Relaxed point defects in Cr5N6 (P63/mcm)

Each is one defect in a periodic cell, named by the atoms that it adds and removes. Nearby atoms may have rearranged, and its site needn't be the most stable one. Unless it was free, the lattice is the bulk crystal's, which may come from another functional.

One interstitial S atom (Cr40N48S, net moment 2 μB), relaxed in r2SCAN with the lattice free:
89
Lattice="4.746 -8.2167 0.0079 14.2522 -8.2086 0.0179 4.7496 -16.4412 10.0638" pbc="T T T"
Cr 11.875 -9.572 0.037
Cr 7.131 -6.826 0.03
Cr 4.843 -5.498 0.011
S 2.366 -4.115 0.311
N 15.153 -12.308 1.129
N 7.834 -11.073 1.139
N 3.068 -5.378 1.088
N 5.557 -9.616 1.349
N 7.849 -8.233 1.341
N 5.591 -6.773 1.344
N 17.356 -16.409 1.368
N 15.075 -15.018 1.368
N 12.71 -13.721 1.36
N 10.226 -12.333 1.375
N 12.695 -10.885 1.353
N 10.291 -9.65 1.358
Cr 15.786 -16.449 2.543
Cr 13.471 -15.097 2.546
Cr 11.118 -13.661 2.548
Cr 11.121 -10.976 2.547
Cr 6.302 -8.207 2.53
Cr 18.228 -17.768 2.553
Cr 15.833 -13.703 2.606
Cr 8.715 -12.328 2.628
Cr 13.378 -12.297 2.574
Cr 6.322 -10.943 2.572
Cr 8.759 -9.501 2.589
Cr 4.042 -6.932 2.577
N 12.593 -16.417 3.742
N 10.353 -15.008 3.747
N 7.968 -13.776 3.699
N 12.697 -13.753 3.742
N 5.446 -12.327 3.696
N 7.979 -10.875 3.715
N 5.569 -9.608 3.744
N 3.085 -8.246 3.731
N 17.454 -19.119 3.758
N 15.093 -17.845 3.759
N 15.074 -15.027 3.758
N 10.26 -12.316 3.759
Cr 11.87 -17.799 5.05
Cr 7.131 -15.074 5.045
Cr 9.496 -13.699 5.047
Cr 4.743 -10.97 5.041
Cr 18.989 -21.912 5.059
Cr 14.255 -19.161 5.064
Cr 16.614 -17.798 5.056
Cr 11.874 -15.058 5.053
N 20.652 -24.633 6.384
N 18.186 -23.227 6.381
N 15.788 -21.965 6.388
N 13.518 -20.529 6.369
N 18.283 -20.527 6.384
N 11.062 -19.125 6.366
N 15.803 -19.117 6.388
N 8.673 -17.858 6.37
N 13.422 -17.849 6.376
N 11.148 -16.425 6.366
N 8.685 -15.016 6.363
N 6.301 -13.749 6.362
Cr 10.339 -20.54 7.548
Cr 7.952 -16.436 7.549
Cr 5.523 -15.09 7.549
Cr 19.766 -25.969 7.566
Cr 17.445 -24.644 7.559
Cr 15.013 -23.321 7.556
Cr 12.648 -21.88 7.557
Cr 17.403 -21.887 7.562
Cr 15.058 -20.535 7.556
Cr 7.897 -19.193 7.55
Cr 12.648 -19.197 7.559
Cr 10.273 -17.776 7.551
N 15.886 -24.661 8.738
N 13.417 -23.246 8.739
N 11.053 -21.967 8.744
N 8.784 -20.542 8.747
N 11.064 -19.118 8.742
N 8.668 -17.855 8.746
N 6.398 -16.411 8.734
N 20.535 -27.319 8.762
N 18.147 -26.053 8.751
N 18.181 -23.233 8.757
N 15.778 -21.974 8.764
N 13.515 -20.536 8.752
Cr 14.343 -27.354 10.068
Cr 18.922 -27.316 10.068
Cr 11.855 -25.921 10.06
Cr 16.617 -23.388 10.067
Cr 14.175 -21.994 10.066
